Relaxed point defects in CsPrSe2 (R-3m)

Each is one defect in a periodic cell, named by the atoms that it adds and removes. Nearby atoms may have rearranged, and its site needn't be the most stable one. Unless it was free, the lattice is the bulk crystal's, which may come from another functional.

One interstitial Au atom (AuCs12Pr12Se24, charge -1), relaxed in r2SCAN+rVV10:
49
Lattice="-8.7694 2.5315 -8.3494 -2.1923 -8.8602 -8.3494 -10.9617 1.2657 8.3494" pbc="T T T"
Pr -10.96 -3.805 -12.499
Se -11.01 -6.357 -10.898
Se -6.599 -6.321 -10.872
Se -8.775 -2.553 -10.875
Se -13.141 -2.539 -10.882
Cs -4.426 -5.09 -8.354
Cs -6.616 -1.29 -8.356
Cs -8.81 -5.085 -8.33
Cs -21.854 -5.025 -8.297
Cs -17.527 -5.022 -8.346
Cs -13.163 -5.024 -8.348
Cs -15.335 -1.262 -8.332
Cs -10.963 -1.307 -8.319
Se -8.752 -7.595 -5.768
Se -4.397 -7.603 -5.794
Se -19.707 -3.781 -5.753
Se -15.351 -3.815 -5.781
Se -10.955 -3.782 -5.768
Se -6.573 -3.796 -5.806
Se -13.171 -0.012 -5.786
Se -8.784 -0.007 -5.792
Pr -6.569 -6.31 -4.18
Pr -17.547 -2.537 -4.167
Pr -13.154 -2.548 -4.187
Pr -8.748 -2.536 -4.18
Pr -15.357 1.275 -4.188
Pr -10.952 1.273 -4.203
Pr -15.341 -6.335 -4.098
Pr -10.951 -6.321 -4.135
Pr -4.387 -2.532 -4.134
Pr -6.582 1.274 -4.149
Se -15.36 -1.274 -2.58
Se -10.944 -1.278 -2.584
Se -13.157 2.554 -2.58
Se -13.132 -5.042 -2.526
Se -8.718 -5.036 -2.54
Se -6.579 -1.251 -2.533
Se -17.508 2.539 -2.528
Se -2.174 -1.252 -2.283
Cs -13.155 0 -0.3
Cs -10.919 -3.81 0.004
Cs -8.737 -0.027 0.002
Cs -4.423 0.019 0.032
Se -13.189 -2.761 2.45
Se -15.567 1.349 2.453
Se -10.735 1.391 2.464
Se -8.785 -2.528 2.57
Au -13.148 0.004 2.85
Pr -10.962 -1.255 4.247

One interstitial Au atom (AuCs12Pr12Se24, atomic moments summing to 0.5 μB), relaxed in r2SCAN+rVV10:
49
Lattice="-8.7694 2.5315 -8.3494 -2.1923 -8.8602 -8.3494 -10.9617 1.2657 8.3494" pbc="T T T"
Pr -10.962 -3.809 -12.487
Se -10.988 -6.344 -10.914
Se -6.603 -6.304 -10.859
Se -13.157 -2.564 -10.871
Se -8.763 -2.565 -10.861
Cs -13.168 -5.067 -8.343
Cs -8.797 -5.078 -8.324
Cs -21.883 -5.042 -8.318
Cs -17.514 -5.045 -8.345
Cs -4.399 -5.041 -8.343
Cs -15.355 -1.272 -8.331
Cs -10.956 -1.296 -8.325
Cs -6.563 -1.291 -8.344
Se -8.783 -7.59 -5.782
Se -4.377 -7.576 -5.802
Se -19.728 -3.795 -5.766
Se -15.352 -3.814 -5.781
Se -10.966 -3.812 -5.781
Se -6.571 -3.794 -5.795
Se -13.158 -0.003 -5.811
Se -8.749 -0.004 -5.802
Pr -6.584 -6.326 -4.191
Pr -17.549 -2.538 -4.177
Pr -13.146 -2.531 -4.204
Pr -8.769 -2.539 -4.19
Pr -15.34 1.272 -4.204
Pr -10.95 1.273 -4.229
Pr -15.345 -6.254 -4.054
Pr -10.95 -6.322 -4.128
Pr -4.459 -2.573 -4.071
Pr -6.586 1.272 -4.138
Se -8.746 -5.051 -2.552
Se -15.36 -1.274 -2.604
Se -10.938 -1.266 -2.602
Se -13.142 2.553 -2.6
Se -13.127 -5.022 -2.52
Se -6.608 -1.252 -2.521
Se -17.489 2.533 -2.521
Se -2.186 -1.26 -2.403
Cs -13.154 0 -0.356
Cs -10.933 -3.785 0.004
Cs -8.778 -0.01 0.006
Cs -4.409 0.02 0.025
Se -13.165 -2.625 2.523
Se -15.437 1.302 2.524
Se -10.873 1.314 2.536
Se -8.784 -2.528 2.568
Au -13.158 0 2.814
Pr -10.896 -1.3 4.292

One interstitial Au atom (AuCs12Pr12Se24, charge +2, atomic moments summing to 0.7 μB), relaxed in r2SCAN+rVV10:
49
Lattice="-8.7694 2.5315 -8.3494 -2.1923 -8.8602 -8.3494 -10.9617 1.2657 8.3494" pbc="T T T"
Cs -10.937 -6.313 -16.66
Pr -10.969 -3.852 -12.448
Se -10.98 -6.337 -10.861
Se -8.75 -2.569 -10.851
Se -6.602 -6.291 -10.85
Se -13.171 -2.586 -10.847
Cs -13.177 -5.091 -8.323
Cs -8.796 -5.076 -8.307
Cs -17.498 -5.038 -8.332
Cs -15.359 -1.272 -8.327
Cs -10.946 -1.286 -8.311
Se -8.801 -7.59 -5.781
Se -4.359 -7.558 -5.789
Se -19.744 -3.803 -5.764
Se -15.34 -3.756 -5.782
Se -10.974 -3.824 -5.781
Se -6.613 -3.816 -5.788
Se -13.132 0.014 -5.816
Se -8.727 0.006 -5.789
Pr -6.598 -6.36 -4.178
Pr -17.54 -2.531 -4.164
Pr -13.124 -2.488 -4.188
Pr -8.809 -2.531 -4.177
Pr -15.295 1.271 -4.189
Pr -10.943 1.278 -4.215
Pr -10.904 -6.294 -4.099
Pr -6.63 1.29 -4.097
Pr -15.324 -6.073 -4.048
Pr -4.619 -2.666 -4.046
Se -15.35 -1.267 -2.588
Se -2.192 -1.264 -2.63
Se -10.941 -1.246 -2.583
Se -13.128 2.543 -2.584
Se -8.752 -5.052 -2.537
Se -13.109 -5.005 -2.5
Se -6.633 -1.252 -2.498
Se -17.467 2.543 -2.5
Cs -13.135 0.013 -0.297
Cs -10.922 -3.772 0.018
Cs -15.341 -3.74 0.031
Cs -17.486 -0.023 0.03
Cs -8.806 -0.004 0.026
Cs -4.395 0.026 0.039
Se -13.132 -2.549 2.632
Se -8.731 -2.545 2.566
Se -15.352 1.295 2.633
Se -10.964 1.266 2.632
Au -13.183 -0.015 3.011
Pr -10.73 -1.371 4.3

One interstitial Au atom (AuCs23Pr23Se46, charge +1), relaxed in r2SCAN+rVV10:
93
Lattice="-13.154 2.5315 -8.3494 -10.9617 -11.3917 0 -13.154 5.063 8.3494" pbc="T T T"
Se -21.932 -7.6 -5.795
Se -26.29 -7.544 -5.835
Se -24.124 -3.791 -5.812
Se -19.765 -3.832 -5.839
Se -15.321 -3.833 -5.846
Se -17.541 0.004 -5.834
Se -13.111 -0.005 -5.839
Pr -17.54 -2.662 -4.31
Pr -19.85 1.335 -4.306
Pr -15.235 1.334 -4.303
Pr -19.744 -6.356 -4.189
Pr -15.335 -6.36 -4.195
Pr -28.503 -6.294 -4.218
Pr -24.1 -6.305 -4.175
Pr -13.132 -2.552 -4.23
Pr -26.311 -2.528 -4.169
Pr -21.959 -2.548 -4.227
Pr -10.937 1.267 -4.183
Au -17.541 0.001 -2.725
Se -19.736 -8.856 -2.558
Se -15.35 -8.859 -2.567
Se -30.684 -5.101 -2.55
Se -26.321 -5.08 -2.569
Se -17.541 -5.072 -2.594
Se -21.913 -5.042 -2.567
Se -13.176 -5.042 -2.583
Se -24.096 -1.271 -2.574
Se -19.761 -1.282 -2.569
Se -15.323 -1.28 -2.564
Se -11.013 -1.259 -2.558
Se -21.935 2.533 -2.585
Se -13.148 2.542 -2.58
Se -17.541 2.563 -2.56
Se -28.493 -1.289 -2.537
Se -6.595 -1.251 -2.533
Cs -21.923 -7.585 0.001
Cs -17.545 -7.572 -0.025
Cs -13.161 -7.565 -0.036
Cs -8.8 -7.619 -0.017
Cs -32.878 -3.813 0.011
Cs -28.501 -3.827 0.006
Cs -24.115 -3.797 -0.014
Cs -19.709 -3.798 -0.007
Cs -15.373 -3.801 -0.005
Cs -11.015 -3.795 -0.023
Cs -6.598 -3.802 -0.013
Cs -30.697 -0.036 -0.015
Cs -26.278 -0.027 -0.017
Cs -21.921 0.023 -0.006
Cs -13.182 0.028 0.005
Cs -8.813 0.018 -0.024
Cs -4.387 0.021 -0.018
Cs -28.492 3.798 -0.014
Cs -24.086 3.798 -0.014
Cs -19.752 3.771 0.01
Cs -15.339 3.776 -0.001
Cs -17.552 -0.001 0.436
Se -26.305 -2.54 2.54
Se -8.821 -2.539 2.509
Se -24.114 1.271 2.546
Se -6.594 1.312 2.509
Se -24.117 -6.337 2.557
Se -19.726 -6.324 2.552
Se -15.351 -6.327 2.551
Se -17.546 -2.568 2.631
Se -30.696 -2.54 2.554
Se -21.92 -2.521 2.556
Se -13.184 -2.532 2.56
Se -19.772 1.278 2.633
Se -15.327 1.28 2.627
Se -10.971 1.272 2.559
Se -21.923 5.049 2.564
Se -17.548 5.038 2.565
Pr -26.311 -5.065 4.162
Pr -21.927 -5.06 4.164
Pr -17.551 -5.085 4.209
Pr -24.126 -1.272 4.167
Pr -19.755 -1.276 4.23
Pr -15.345 -1.272 4.228
Pr -10.996 -1.262 4.163
Pr -21.946 2.541 4.213
Pr -17.545 2.539 4.229
Pr -13.142 2.543 4.201
Pr -8.787 2.554 4.166
Pr -19.733 6.324 4.17
Se -24.124 -3.794 5.776
Se -19.747 -3.818 5.815
Se -21.957 -0.004 5.812
Se -17.549 -0.007 5.826
Se -13.141 -0.003 5.814
Se -15.342 3.814 5.809
Se -10.947 3.808 5.801
Cs -24.093 -6.308 8.322

One interstitial Au atom (AuCs12Pr12Se24, charge +2, atomic moments summing to 0.7 μB), relaxed in HSE06:
49
Lattice="-8.7694 2.5315 -8.3494 -2.1923 -8.8602 -8.3494 -10.9617 1.2657 8.3494" pbc="T T T"
Cs -10.924 -6.306 -16.639
Pr -10.968 -3.845 -12.447
Se -10.974 -6.335 -10.909
Se -6.598 -6.288 -10.877
Se -13.18 -2.582 -10.884
Se -8.746 -2.567 -10.877
Cs -13.174 -5.078 -8.326
Cs -8.792 -5.074 -8.302
Cs -17.506 -5.038 -8.334
Cs -15.355 -1.269 -8.326
Cs -10.943 -1.298 -8.294
Se -4.354 -7.564 -5.752
Se -6.623 -3.821 -5.753
Se -15.341 -3.748 -5.754
Se -13.133 0.013 -5.789
Se -8.729 0.014 -5.752
Se -8.803 -7.589 -5.744
Se -19.746 -3.805 -5.719
Se -10.975 -3.826 -5.743
Pr -6.598 -6.372 -4.18
Pr -17.539 -2.53 -4.156
Pr -13.124 -2.478 -4.185
Pr -8.818 -2.524 -4.179
Pr -15.286 1.267 -4.185
Pr -10.951 1.274 -4.216
Pr -10.903 -6.293 -4.089
Pr -15.328 -6.049 -4.055
Pr -4.637 -2.676 -4.056
Pr -6.624 1.286 -4.097
Se -2.192 -1.264 -2.68
Se -8.751 -5.051 -2.572
Se -15.348 -1.265 -2.616
Se -10.94 -1.246 -2.613
Se -13.127 2.543 -2.612
Se -13.115 -4.999 -2.533
Se -6.634 -1.261 -2.533
Se -17.465 2.534 -2.533
Cs -13.141 0.009 -0.349
Cs -10.925 -3.778 0.015
Cs -15.344 -3.747 0.027
Cs -17.495 -0.023 0.028
Cs -8.793 -0.007 0.023
Cs -4.404 0.034 0.056
Se -8.724 -2.55 2.595
Se -13.136 -2.538 2.665
Se -15.344 1.288 2.665
Se -10.971 1.262 2.68
Au -13.18 -0.012 3.009
Pr -10.712 -1.387 4.293

One interstitial Au atom (AuCs12Pr12Se24, atomic moments summing to 0.5 μB), relaxed in HSE06:
49
Lattice="-8.7694 2.5315 -8.3494 -2.1923 -8.8602 -8.3494 -10.9617 1.2657 8.3494" pbc="T T T"
Pr -10.963 -3.817 -12.49
Se -10.986 -6.341 -10.928
Se -6.602 -6.31 -10.89
Se -13.151 -2.561 -10.894
Se -8.767 -2.561 -10.89
Cs -13.165 -5.067 -8.343
Cs -8.797 -5.078 -8.327
Cs -21.886 -5.045 -8.312
Cs -17.52 -5.046 -8.343
Cs -4.398 -5.05 -8.338
Cs -15.355 -1.271 -8.332
Cs -10.955 -1.288 -8.323
Cs -6.571 -1.285 -8.339
Se -8.78 -7.589 -5.753
Se -4.382 -7.579 -5.779
Se -15.352 -3.809 -5.759
Se -10.963 -3.81 -5.752
Se -6.58 -3.799 -5.77
Se -13.16 -0.003 -5.778
Se -8.753 -0.006 -5.782
Se -19.72 -3.791 -5.741
Pr -6.579 -6.325 -4.187
Pr -17.546 -2.535 -4.174
Pr -13.148 -2.534 -4.201
Pr -8.767 -2.533 -4.187
Pr -15.346 1.272 -4.201
Pr -10.943 1.275 -4.225
Pr -10.955 -6.324 -4.127
Pr -15.339 -6.25 -4.058
Pr -4.465 -2.577 -4.075
Pr -6.596 1.274 -4.14
Se -8.748 -5.05 -2.582
Se -15.357 -1.273 -2.627
Se -10.941 -1.268 -2.626
Se -13.145 2.55 -2.629
Se -13.128 -5.023 -2.542
Se -6.602 -1.25 -2.544
Se -17.491 2.533 -2.543
Se -2.186 -1.261 -2.43
Cs -13.152 0 -0.393
Cs -10.936 -3.788 0.006
Cs -8.777 -0.008 0.005
Cs -4.401 0.016 0.026
Se -13.165 -2.628 2.554
Se -8.78 -2.531 2.59
Se -15.44 1.304 2.555
Se -10.87 1.315 2.559
Au -13.157 0 2.818
Pr -10.888 -1.299 4.288

One interstitial Au atom (AuCs12Pr12Se24, charge -1), relaxed in HSE06:
49
Lattice="-8.7694 2.5315 -8.3494 -2.1923 -8.8602 -8.3494 -10.9617 1.2657 8.3494" pbc="T T T"
Pr -10.959 -3.799 -12.5
Se -11.013 -6.355 -10.927
Se -6.594 -6.325 -10.896
Se -13.139 -2.536 -10.901
Se -8.777 -2.546 -10.894
Cs -8.809 -5.084 -8.331
Cs -4.417 -5.092 -8.349
Cs -21.868 -5.035 -8.296
Cs -17.53 -5.034 -8.342
Cs -13.16 -5.034 -8.348
Cs -15.333 -1.258 -8.335
Cs -10.962 -1.291 -8.319
Cs -6.617 -1.281 -8.349
Se -4.395 -7.612 -5.767
Se -15.349 -3.808 -5.752
Se -6.583 -3.799 -5.777
Se -13.176 -0.011 -5.763
Se -8.788 0 -5.775
Se -8.746 -7.592 -5.743
Se -19.709 -3.786 -5.728
Se -10.949 -3.781 -5.742
Pr -6.559 -6.313 -4.178
Pr -17.551 -2.536 -4.164
Pr -13.148 -2.545 -4.183
Pr -8.748 -2.52 -4.178
Pr -15.358 1.277 -4.183
Pr -10.955 1.264 -4.199
Pr -15.34 -6.341 -4.105
Pr -10.961 -6.328 -4.137
Pr -4.385 -2.53 -4.138
Pr -6.58 1.268 -4.149
Se -8.715 -5.033 -2.58
Se -15.36 -1.275 -2.605
Se -10.943 -1.283 -2.594
Se -13.156 2.555 -2.601
Se -13.138 -5.041 -2.55
Se -6.574 -1.253 -2.549
Se -17.511 2.534 -2.547
Se -2.174 -1.254 -2.308
Cs -13.153 0 -0.334
Cs -10.933 -3.801 0.01
Cs -8.746 -0.022 0
Cs -4.409 0.01 0.03
Se -13.191 -2.766 2.475
Se -15.573 1.351 2.478
Se -10.73 1.394 2.483
Se -8.777 -2.528 2.594
Au -13.147 0.004 2.846
Pr -10.964 -1.254 4.241

One interstitial Au atom (AuCs12Pr12Se24, charge +3, atomic moments summing to 1.3 μB), relaxed in HSE06:
49
Lattice="-8.7694 2.5315 -8.3494 -2.1923 -8.8602 -8.3494 -10.9617 1.2657 8.3494" pbc="T T T"
Pr -10.96 -3.863 -12.434
Se -10.972 -6.334 -10.908
Se -6.598 -6.29 -10.876
Se -13.183 -2.588 -10.879
Se -8.748 -2.565 -10.875
Cs -13.182 -5.086 -8.32
Cs -8.792 -5.074 -8.3
Cs -21.888 -5.041 -8.296
Cs -17.501 -5.035 -8.336
Cs -15.348 -1.265 -8.316
Cs -10.943 -1.298 -8.298
Se -4.342 -7.546 -5.752
Se -15.342 -3.764 -5.752
Se -6.607 -3.814 -5.758
Se -13.131 0.015 -5.796
Se -8.708 0.016 -5.753
Se -8.817 -7.582 -5.747
Se -19.756 -3.809 -5.71
Se -10.976 -3.842 -5.747
Pr -6.596 -6.384 -4.194
Pr -17.539 -2.53 -4.16
Pr -13.124 -2.472 -4.195
Pr -8.828 -2.518 -4.194
Pr -15.28 1.264 -4.194
Pr -10.954 1.271 -4.228
Pr -10.897 -6.289 -4.085
Pr -6.634 1.302 -4.085
Pr -15.319 -6.03 -4.024
Pr -4.667 -2.693 -4.02
Se -2.197 -1.267 -2.691
Se -8.751 -5.051 -2.582
Se -15.347 -1.265 -2.628
Se -10.934 -1.247 -2.62
Se -13.125 2.548 -2.62
Se -13.106 -4.998 -2.528
Se -6.642 -1.26 -2.53
Se -17.459 2.542 -2.527
Cs -13.143 0.01 -0.356
Cs -10.92 -3.775 0.013
Cs -15.346 -3.743 0.019
Cs -17.493 -0.025 0.019
Cs -8.804 -0.01 0.029
Cs -4.405 0.034 0.051
Se -8.739 -2.542 2.598
Se -13.132 -2.511 2.661
Se -11.002 1.243 2.677
Se -15.316 1.277 2.661
Au -13.191 -0.021 3.002
Pr -10.689 -1.389 4.326
